Relaxed structures: C2/m Pt3Si(11-1) on Pnna SnWO4(010)

2 cells of Pt3Si(11-1) on 2 of SnWO4(010), with [1-10] along [100]; the film is strained by +2.6% and +1.1% in the plane and −1.9% along its normal. The learned potential PET-MAD placed the film on the substrate, for up to three pairs of terminations. DFT then relaxed up to 6 Å on each side of the interface, with the rest of the substrate held and the rest of the film rigid, and the same atoms of each slab alone.

The interface (64 O, 36 Pt, 12 Si, 16 Sn and 16 W atoms), relaxed in r2SCAN+rVV10:
144
Lattice="0 5.5638 0 -9.9595 0 0 0 0 50.4" pbc="T T F"
Sn -6.196 3.904 7.307
Sn -1.216 3.904 7.307
O -5.584 2.086 8.156
O -0.604 2.086 8.156
O -9.495 4.723 8.204
O -4.515 4.723 8.204
O -7.212 3.66 9.245
O -2.232 3.66 9.245
O -7.641 0.748 9.289
O -2.661 0.748 9.289
W -6.26 1.724 9.821
W -1.28 1.724 9.821
W -8.725 4.558 9.863
W -3.746 4.558 9.863
O -5.145 0.427 10.399
O -0.165 0.427 10.399
O -9.7 3.183 10.43
O -4.72 3.183 10.43
O -6.981 2.248 11.491
O -2.001 2.248 11.491
O -7.972 5.019 11.554
O -2.992 5.019 11.554
Sn -8.573 1.391 12.722
Sn -3.593 1.391 12.722
Sn -6.366 4.173 12.722
Sn -1.387 4.173 12.722
O -6.977 0.553 13.938
O -1.998 0.553 13.938
O -7.962 3.335 13.938
O -2.982 3.335 13.938
O -9.958 2.081 15.081
O -4.978 2.081 15.081
O -4.981 4.863 15.081
O -0.001 4.863 15.081
W -6.225 0.894 15.639
W -1.245 0.894 15.639
W -8.714 3.675 15.639
W -3.735 3.675 15.639
O -7.471 2.081 16.196
O -2.491 2.081 16.196
O -7.468 4.863 16.196
O -2.489 4.863 16.196
O -5.472 0.553 17.339
O -0.492 0.553 17.339
O -9.467 3.335 17.339
O -4.487 3.335 17.339
Sn -8.856 1.391 18.555
Sn -3.877 1.391 18.555
Sn -6.083 4.173 18.555
Sn -1.103 4.173 18.555
O -5.472 2.229 19.772
O -0.492 2.229 19.772
O -9.467 5.011 19.772
O -4.487 5.011 19.772
O -7.471 0.701 20.915
O -2.491 0.701 20.915
O -7.468 3.483 20.915
O -2.489 3.483 20.915
W -6.225 1.888 21.472
W -1.245 1.888 21.472
W -8.714 4.67 21.472
W -3.735 4.67 21.472
O -9.958 0.701 22.03
O -4.978 0.701 22.03
O -4.981 3.483 22.03
O -0.001 3.483 22.03
O -6.977 2.229 23.173
O -1.998 2.229 23.173
O -7.962 5.011 23.173
O -2.982 5.011 23.173
Sn -8.573 1.391 24.389
Sn -3.593 1.391 24.389
Sn -6.366 4.173 24.389
Sn -1.387 4.173 24.389
O -1.982 0.536 25.55
O -7.004 0.537 25.613
O -2.973 3.3 25.625
O -7.915 3.284 25.668
O -0.223 2.341 26.668
O -5.252 2.36 26.694
O -9.802 5.095 26.665
O -4.847 5.127 26.709
W -1.198 0.967 27.222
W -6.24 1.009 27.293
W -8.671 3.826 27.303
W -3.711 3.846 27.273
O -2.347 4.839 27.836
O -2.684 1.921 27.867
O -7.341 4.836 27.899
O -7.715 1.934 27.971
O -5.387 0.818 28.919
O -0.394 0.762 28.875
O -4.391 3.424 28.914
O -9.461 3.469 28.926
Sn -3.705 1.657 29.717
Sn -8.914 1.744 29.885
Pt -7.386 3.086 31.608
Pt -2.61 0.278 31.657
Pt -7.927 0.306 31.959
Pt -3.043 3 32.026
Si -0.951 4.261 32.109
Pt -0.392 1.921 32.227
Pt -5.298 4.761 32.203
Si -5.809 1.514 32.272
Pt -9.112 4.073 33.709
Pt -4.112 1.273 33.913
Si -8.57 1.717 33.887
Si -3.579 4.472 33.87
Pt -1.455 0.114 34.104
Pt -6.458 2.97 34.153
Pt -6.749 0.118 34.612
Pt -1.748 2.836 34.607
Pt -9.323 0.566 35.811
Pt -4.319 3.376 35.831
Pt -4.666 0.497 36.442
Pt -9.629 3.291 36.378
Si -2.537 1.695 36.483
Si -7.517 4.476 36.483
Pt -7.021 2.107 36.628
Pt -2.042 4.889 36.628
Pt -0.804 1.436 38.166
Pt -5.784 4.218 38.166
Si -5.29 1.851 38.314
Si -0.311 4.632 38.314
Pt -8.141 0.285 38.397
Pt -3.161 3.067 38.397
Pt -3.454 0.213 38.994
Pt -8.434 2.995 38.994
Pt -6.019 0.624 40.153
Pt -1.04 3.406 40.153
Pt -1.28 0.555 40.655
Pt -6.26 3.337 40.655
Si -9.131 1.803 40.915
Si -4.151 4.585 40.915
Pt -3.566 2.222 41.01
Pt -8.546 5.004 41.01
Pt -7.396 1.551 42.585
Pt -2.417 4.333 42.585
Pt -4.751 0.42 42.743
Si -1.907 1.98 42.711
Pt -9.731 3.202 42.743
Si -6.887 4.762 42.711
Pt -0.2 0.453 43.088
Pt -5.18 3.235 43.088

The strained slab of C2/m Pt3Si(11-1) alone (36 Pt and 12 Si atoms), relaxed in r2SCAN+rVV10:
48
Lattice="0 5.5638 0 -9.9595 0 0 0 0 25.6" pbc="T T F"
Pt -7.512 2.769 7.123
Pt -2.532 5.551 7.123
Pt -8.245 0.09 7.34
Pt -3.265 2.872 7.34
Si -5.412 1.742 7.409
Si -0.433 4.523 7.409
Pt -0.448 2.084 7.636
Pt -5.428 4.867 7.636
Si -8.504 1.582 9.161
Si -3.524 4.364 9.16
Pt -4.004 1.143 9.318
Pt -8.984 3.925 9.318
Pt -1.338 0.072 9.496
Pt -6.318 2.854 9.496
Pt -6.695 0.03 9.999
Pt -1.715 2.811 9.999
Pt -9.243 0.533 11.194
Pt -4.263 3.315 11.194
Pt -4.606 0.422 11.826
Pt -9.586 3.204 11.826
Si -2.483 1.627 11.866
Si -7.463 4.409 11.866
Pt -6.967 2.04 12.011
Pt -1.988 4.822 12.011
Pt -0.75 1.369 13.548
Pt -5.73 4.15 13.548
Si -5.236 1.783 13.697
Si -0.257 4.565 13.697
Pt -8.087 0.218 13.78
Pt -3.107 2.999 13.78
Pt -3.4 0.146 14.376
Pt -8.38 2.928 14.376
Pt -5.965 0.557 15.536
Pt -0.986 3.339 15.536
Pt -1.226 0.488 16.038
Pt -6.206 3.27 16.038
Si -9.077 1.736 16.297
Si -4.097 4.518 16.297
Pt -3.512 2.155 16.393
Pt -8.492 4.937 16.393
Pt -7.342 1.483 17.968
Pt -2.363 4.265 17.968
Pt -4.697 0.353 18.126
Si -1.853 1.913 18.093
Pt -9.677 3.135 18.126
Si -6.833 4.695 18.093
Pt -0.146 0.385 18.47
Pt -5.126 3.167 18.47

The interface (64 O, 36 Pt, 12 Si, 16 Sn and 16 W atoms), relaxed in r2SCAN+rVV10:
144
Lattice="0 5.5638 0 -9.9595 0 0 0 0 50.4" pbc="T T F"
Sn -6.196 3.904 7.322
Sn -1.216 3.904 7.322
O -5.584 2.086 8.171
O -0.604 2.086 8.171
O -9.495 4.723 8.219
O -4.515 4.723 8.219
O -7.641 0.748 9.304
O -2.661 0.748 9.304
O -7.212 3.66 9.26
O -2.232 3.66 9.26
W -6.26 1.724 9.836
W -1.28 1.724 9.836
W -8.725 4.558 9.878
W -3.746 4.558 9.878
O -5.145 0.427 10.414
O -0.165 0.427 10.414
O -9.7 3.183 10.445
O -4.72 3.183 10.445
O -6.981 2.248 11.506
O -2.001 2.248 11.506
O -7.972 5.019 11.569
O -2.992 5.019 11.569
Sn -8.573 1.391 12.737
Sn -3.593 1.391 12.737
Sn -6.366 4.173 12.737
Sn -1.387 4.173 12.737
O -6.977 0.553 13.954
O -1.998 0.553 13.954
O -7.962 3.335 13.954
O -2.982 3.335 13.954
O -9.958 2.081 15.096
O -4.978 2.081 15.096
O -4.981 4.863 15.096
O -0.001 4.863 15.096
W -6.225 0.894 15.654
W -1.245 0.894 15.654
W -8.714 3.675 15.654
W -3.735 3.675 15.654
O -7.471 2.081 16.211
O -2.491 2.081 16.211
O -7.468 4.863 16.211
O -2.489 4.863 16.211
O -5.472 0.553 17.354
O -0.492 0.553 17.354
O -9.467 3.335 17.354
O -4.487 3.335 17.354
Sn -8.856 1.391 18.571
Sn -3.877 1.391 18.571
Sn -6.083 4.173 18.571
Sn -1.103 4.173 18.571
O -5.472 2.229 19.787
O -0.492 2.229 19.787
O -9.467 5.011 19.787
O -4.487 5.011 19.787
O -7.471 0.701 20.93
O -2.491 0.701 20.93
O -7.468 3.483 20.93
O -2.489 3.483 20.93
W -6.225 1.888 21.487
W -1.245 1.888 21.487
W -8.714 4.67 21.487
W -3.735 4.67 21.487
O -9.958 0.701 22.045
O -4.978 0.701 22.045
O -4.981 3.483 22.045
O -0.001 3.483 22.045
O -6.977 2.229 23.188
O -1.998 2.229 23.188
O -7.962 5.011 23.188
O -2.982 5.011 23.188
Sn -8.573 1.391 24.404
Sn -3.593 1.391 24.404
Sn -6.366 4.173 24.404
Sn -1.387 4.173 24.404
O -6.966 0.537 25.586
O -2.015 0.534 25.589
O -7.938 3.302 25.643
O -2.959 3.3 25.678
O -5.213 2.343 26.741
O -0.269 2.379 26.667
O -9.806 5.138 26.656
O -4.839 5.084 26.774
W -6.197 0.967 27.273
W -1.267 1.031 27.268
W -3.67 3.808 27.345
W -8.71 3.858 27.267
O -7.713 1.915 27.889
O -2.714 1.939 27.939
O -7.351 4.833 27.875
O -2.328 4.833 27.875
O -0.38 0.795 28.863
O -9.442 3.473 28.913
O -5.468 0.809 28.958
O -4.357 3.443 29.021
Sn -8.757 1.744 29.723
Sn -4.011 1.709 30.049
Pt -2.512 0.051 31.506
Pt -7.193 2.507 31.694
Si -7.024 4.78 31.997
Pt -9.168 0.611 32.062
Pt -4.7 3.439 32.125
Pt -5.006 0.594 32.301
Si -1.319 1.784 32.364
Pt -9.632 3.528 32.566
Pt -2.334 3.57 33.5
Pt -7.164 0.618 33.956
Si -5.232 2.209 34.126
Pt -2.561 0.721 34.257
Pt -7.405 3.38 34.328
Si -0.436 4.927 34.291
Pt -9.837 1.685 34.599
Pt -4.799 4.64 34.657
Pt -3.773 2.415 36.027
Pt -8.707 5.168 36.069
Si -8.112 1.982 36.276
Pt -1.078 3.572 36.262
Si -3.124 4.769 36.288
Pt -6.047 0.784 36.414
Pt -1.343 0.849 36.847
Pt -6.323 3.631 36.847
Pt -3.955 0.422 38.083
Pt -8.935 3.204 38.083
Si -2.122 2.131 38.623
Si -7.102 4.913 38.623
Pt -9.227 0.459 38.659
Pt -4.247 3.24 38.659
Pt -6.59 1.72 38.939
Pt -1.61 4.502 38.939
Pt -0.404 2.378 40.27
Pt -5.384 5.16 40.27
Pt -2.798 0.857 40.561
Pt -7.778 3.639 40.561
Si -4.996 1.996 40.792
Si -0.017 4.778 40.792
Pt -8.116 0.873 41.179
Pt -3.137 3.655 41.179
Pt -0.694 0.707 42.568
Pt -5.674 3.489 42.568
Pt -5.896 0.763 42.748
Pt -0.916 3.545 42.748
Si -8.848 2.237 42.917
Si -3.869 5.019 42.917
Pt -3.226 1.642 43.093
Pt -8.206 4.424 43.093

The strained slab of C2/m Pt3Si(11-1) alone (36 Pt and 12 Si atoms), relaxed in r2SCAN+rVV10:
48
Lattice="0 5.5638 0 -9.9595 0 0 0 0 25.6" pbc="T T F"
Si -1.643 2.251 7.217
Si -6.623 5.032 7.217
Pt -8.796 0.497 7.336
Pt -6.542 2.731 7.252
Pt -3.819 3.276 7.337
Pt -1.558 5.515 7.254
Pt -4.462 0.457 7.399
Pt -9.441 3.242 7.4
Pt -6.847 0.819 9.23
Si -4.802 2.076 9.163
Pt -1.87 3.601 9.231
Si -9.784 4.862 9.161
Pt -2.697 0.716 9.597
Pt -7.675 3.497 9.597
Pt -9.942 1.662 9.815
Pt -4.961 4.442 9.815
Si -8.132 2.019 11.436
Pt -3.792 2.438 11.362
Si -3.152 4.801 11.436
Pt -8.773 5.22 11.36
Pt -6.066 0.772 11.742
Pt -1.086 3.555 11.742
Pt -1.305 0.846 12.121
Pt -6.285 3.628 12.121
Pt -3.917 0.42 13.358
Pt -8.896 3.202 13.358
Pt -9.188 0.456 13.934
Si -2.084 2.129 13.897
Pt -4.208 3.238 13.934
Si -7.063 4.911 13.897
Pt -6.552 1.718 14.214
Pt -1.572 4.5 14.214
Pt -0.366 2.375 15.545
Pt -5.346 5.157 15.545
Pt -2.76 0.855 15.836
Pt -7.74 3.637 15.836
Si -4.958 1.994 16.067
Si -9.938 4.775 16.067
Pt -8.078 0.871 16.453
Pt -3.098 3.653 16.453
Pt -0.656 0.704 17.843
Pt -5.636 3.486 17.843
Pt -5.857 0.761 18.023
Pt -0.877 3.543 18.023
Si -8.81 2.234 18.191
Si -3.83 5.016 18.191
Pt -3.188 1.639 18.368
Pt -8.167 4.421 18.368
